Relaxed point defects in Pb4TiO6 (Cc)

Each is one defect in a periodic cell, named by the atoms that it adds and removes. Nearby atoms may have rearranged, and its site needn't be the most stable one. Unless it was free, the lattice is the bulk crystal's, which may come from another functional.

K in place of one Pb atom (KO36Pb23Ti6, charge -1), loosely relaxed in r2SCAN:
66
Lattice="-10.3532 0 -0.023 -5.1766 10.024 -0.0115 3.6243 0 -12.0889" pbc="T T T"
K -6.603 1.057 -12.058
Pb -1.555 4.307 -12.058
Pb -6.716 7.593 -12.066
O -2.881 5.906 -11.159
O -7.994 9.189 -11.223
O -3.057 2.71 -10.865
O -8.319 5.943 -10.926
O -8.115 3.018 -10.799
O -3.147 9.24 -10.663
Pb -4.824 4.993 -10.378
Pb -9.961 8.385 -10.356
Pb 0.387 1.705 -10.3
O -4.943 0.654 -9.993
O -0.171 3.967 -9.983
O -5.226 7.285 -9.965
Ti -8.961 4.839 -9.555
Ti -3.71 1.801 -9.364
Ti -3.9 8.324 -9.268
Pb -6.87 2.107 -8.467
O -2.436 1.012 -8.355
Pb -1.723 5.405 -8.409
O -9.823 6.009 -8.35
Pb -6.98 8.885 -8.345
O -4.669 2.827 -8.155
O -7.827 4.171 -8.24
O -2.728 7.441 -8.208
O -4.768 9.421 -8.045
Pb 0.443 2.223 -6.527
Pb -8.41 5.625 -6.395
Pb -4.659 5.628 -6.43
O -7.706 1.794 -6.333
Pb -9.91 8.981 -6.329
O -2.477 5.134 -6.22
O -7.704 8.675 -6.19
Pb -3.33 2.408 -5.986
Pb -3.34 9.054 -6.024
O -9.78 4.187 -5.421
O -4.667 7.477 -5.161
O -4.693 0.818 -5.079
O 0.333 0.632 -4.817
O -4.778 3.98 -4.749
O -10.067 7.5 -4.633
Pb -11.631 5.011 -4.389
Pb -6.69 1.675 -4.336
Pb -6.645 8.233 -4.278
O -1.621 2.695 -4.109
O -6.859 5.9 -4.106
O -12.176 9.419 -3.935
Ti -0.403 1.554 -3.371
Ti -5.575 4.893 -3.327
Ti -10.866 8.383 -3.225
Pb -3.548 1.282 -2.376
O -9.541 2.422 -2.378
Pb -8.704 4.512 -2.417
O -4.455 5.834 -2.267
Pb -3.62 7.921 -2.307
O -1.399 0.534 -2.228
O -6.511 3.851 -2.114
O -9.741 9.307 -2.138
O -11.764 7.278 -2.043
Pb -11.667 4.342 -0.481
Pb -6.452 1.02 -0.411
O -9.479 4.775 -0.274
Pb -6.539 7.823 -0.305
O -4.275 1.575 -0.188
O -4.35 8.293 -0.173

K in place of one Pb atom (KO36Pb23Ti6, charge +1), loosely relaxed in r2SCAN:
66
Lattice="-10.3532 0 -0.023 -5.1766 10.024 -0.0115 3.6243 0 -12.0889" pbc="T T T"
Pb -6.951 7.453 -11.93
O -2.811 5.828 -11.226
O -3.241 2.696 -11.01
O -8.359 5.87 -10.855
O -8.713 9.971 -10.678
O -7.827 2.841 -10.537
Pb -4.767 5.011 -10.459
O -2.804 9.041 -10.465
Pb 0.39 1.617 -10.216
O -5.155 7.319 -10.148
Pb -10.59 8.548 -10.121
O -0.023 3.858 -10.013
O -5.625 0.827 -9.562
Ti -3.746 1.592 -9.585
Ti -9.007 4.905 -9.412
Ti -3.892 8.237 -9.218
Pb -6.711 2.434 -8.607
O -2.425 1.173 -8.406
O -4.63 2.912 -8.384
Pb -1.797 5.22 -8.405
Pb -7.027 9 -8.371
O -9.958 5.98 -8.283
O -7.803 4.252 -8.124
O -2.958 7.175 -8.089
O -4.778 9.397 -8.077
O -7.504 1.706 -6.749
Pb 0.599 2.311 -6.531
Pb -4.645 5.68 -6.432
Pb -9.897 8.996 -6.273
O -2.461 5.026 -6.208
O -7.659 8.763 -6.223
Pb -3.295 2.438 -6.097
Pb -8.476 5.775 -6.136
Pb -3.306 9.031 -6.014
O -9.649 4.138 -5.198
O -4.632 7.496 -5.106
O -4.588 0.828 -5.008
O 0.701 0.85 -4.766
O -4.783 3.941 -4.747
O -9.9 7.369 -4.631
Pb -6.635 1.637 -4.512
O -1.621 2.6 -4.257
Pb -1.336 4.897 -4.323
Pb -6.642 8.241 -4.274
O -6.868 5.874 -4.143
O -11.973 9.335 -4.004
Ti -0.329 1.638 -3.401
Ti -5.583 4.838 -3.352
Ti -10.744 8.246 -3.22
Pb -8.708 4.652 -2.496
O -1.275 0.472 -2.379
Pb -3.493 1.149 -2.392
Pb -3.564 7.828 -2.283
O -9.816 2.692 -2.213
O -6.539 3.774 -2.178
O -4.483 5.76 -2.234
O -9.575 9.138 -2.176
O -11.69 7.163 -2.038
Pb -6.426 1.006 -0.456
Pb -11.596 4.203 -0.332
O -9.634 5.326 -0.313
Pb -6.565 7.778 -0.287
O -4.361 8.248 -0.174
K -10.185 0.965 -0.078
O -4.248 1.446 -0.085
Pb -5.124 4.252 -0.064

K in place of one Pb atom (KO36Pb23Ti6, atomic moments summing to 0.9 μB), loosely relaxed in r2SCAN:
66
Lattice="-10.3532 0 -0.023 -5.1766 10.024 -0.0115 3.6243 0 -12.0889" pbc="T T T"
Pb -6.925 7.471 -11.916
O -2.813 5.824 -11.176
O -3.205 2.655 -10.996
O -8.398 5.946 -10.877
O -7.903 2.876 -10.779
O -8.436 9.86 -10.676
Pb -4.797 4.994 -10.448
O -2.782 9.02 -10.447
Pb 0.485 1.67 -10.285
Pb -10.396 8.507 -10.19
O -5.158 7.312 -10.133
O -0.065 3.883 -10
O -5.454 0.732 -9.698
Ti -3.709 1.564 -9.546
Ti -9.046 4.958 -9.436
Ti -3.882 8.23 -9.209
Pb -6.76 2.302 -8.591
O -4.596 2.833 -8.395
Pb -1.817 5.211 -8.405
Pb -7.003 8.967 -8.364
O -2.456 1.095 -8.301
O -10.007 6.031 -8.293
O -7.87 4.29 -8.19
O -2.991 7.15 -8.062
O -4.752 9.403 -8.071
O -7.513 1.758 -6.497
Pb 0.612 2.289 -6.511
Pb -4.659 5.671 -6.421
Pb -9.902 8.98 -6.29
O -2.487 5.018 -6.194
Pb -8.487 5.747 -6.193
O -7.676 8.713 -6.204
Pb -3.313 2.418 -6.127
Pb -3.311 9.05 -5.989
O -9.687 4.144 -5.222
O -4.644 7.492 -5.109
O -4.599 0.814 -5.047
O 0.619 0.786 -4.744
O -4.817 3.946 -4.705
O -9.93 7.376 -4.639
Pb -6.602 1.646 -4.407
Pb -1.35 4.899 -4.322
Pb -6.654 8.242 -4.267
O -1.642 2.606 -4.235
O -6.894 5.899 -4.153
O -12 9.325 -3.998
Ti -0.352 1.637 -3.385
Ti -5.614 4.877 -3.335
Ti -10.751 8.257 -3.223
Pb -8.743 4.69 -2.48
Pb -3.502 1.187 -2.412
O -1.305 0.506 -2.329
Pb -3.563 7.861 -2.314
O -9.791 2.694 -2.237
O -4.502 5.808 -2.243
O -9.581 9.167 -2.192
O -6.585 3.856 -2.134
O -11.7 7.189 -2.037
Pb -6.376 0.96 -0.436
Pb -11.665 4.273 -0.416
O -9.625 5.315 -0.301
Pb -6.529 7.774 -0.255
O -4.327 8.287 -0.205
K -10.16 0.99 -0.087
O -4.209 1.498 -0.142
Pb -5.163 4.231 -0.037

K in place of one Pb atom (KO36Pb23Ti6, charge +2, atomic moments summing to 0.8 μB), loosely relaxed in r2SCAN:
66
Lattice="-10.3532 0 -0.023 -5.1766 10.024 -0.0115 3.6243 0 -12.0889" pbc="T T T"
Pb -6.752 0.814 -12.059
Pb -6.877 7.709 -11.98
O -2.845 5.881 -11.313
O -8.285 9.399 -11.123
O -8.357 6.021 -10.878
O -3.117 2.48 -10.829
O -3.153 9.473 -10.843
O -7.832 2.511 -10.658
Pb -4.755 5.111 -10.361
Pb 0.239 1.649 -10.331
Pb -10.176 8.415 -10.302
O -5.05 7.4 -10.12
O 0.092 3.981 -10.008
O -5.523 0.741 -9.903
Ti -3.913 1.618 -9.413
Ti -9.016 5.123 -9.387
Ti -3.839 8.527 -9.366
Pb -6.879 2.388 -8.685
Pb -1.78 5.548 -8.401
Pb -6.994 8.752 -8.378
O -2.831 0.76 -8.282
O -4.821 2.848 -8.32
O -7.705 4.362 -8.347
O -2.672 7.643 -8.294
O -4.853 9.57 -8.259
O -9.906 6.186 -8.193
O -7.766 1.597 -7.008
Pb 0.383 2.208 -6.63
Pb -4.632 5.705 -6.355
O -2.428 5.203 -6.249
O -7.574 8.513 -6.197
Pb -8.426 5.729 -6.121
Pb -9.739 9.077 -6.11
Pb -3.154 9.087 -5.974
Pb -3.369 2.462 -5.871
O -9.693 4.058 -5.342
O -4.503 7.505 -5.037
O 0.575 0.822 -4.787
O -4.697 4.042 -4.683
O -4.211 0.755 -4.611
O -9.874 7.274 -4.649
Pb -1.241 4.95 -4.393
K -6.964 1.826 -4.293
Pb -6.522 8.241 -4.264
O -1.695 2.63 -4.223
O -6.808 5.927 -4.089
O -12.003 9.113 -4.018
Ti -0.386 1.642 -3.413
Ti -5.562 4.888 -3.283
Ti -10.766 8.095 -3.228
Pb -3.542 0.942 -2.414
O -9.696 2.625 -2.359
Pb -8.717 4.651 -2.358
Pb -3.532 7.851 -2.313
O -1.322 0.533 -2.237
O -6.533 3.78 -2.175
O -4.538 5.814 -2.089
O -9.628 9 -2.105
O -11.711 7.056 -2.003
Pb -6.559 1.067 -0.505
Pb -6.665 7.764 -0.417
O -4.295 1.49 -0.325
Pb -11.623 4.337 -0.301
O -9.529 4.981 -0.216
O -4.497 8.422 -0.186
Pb -5.117 4.335 -0.077
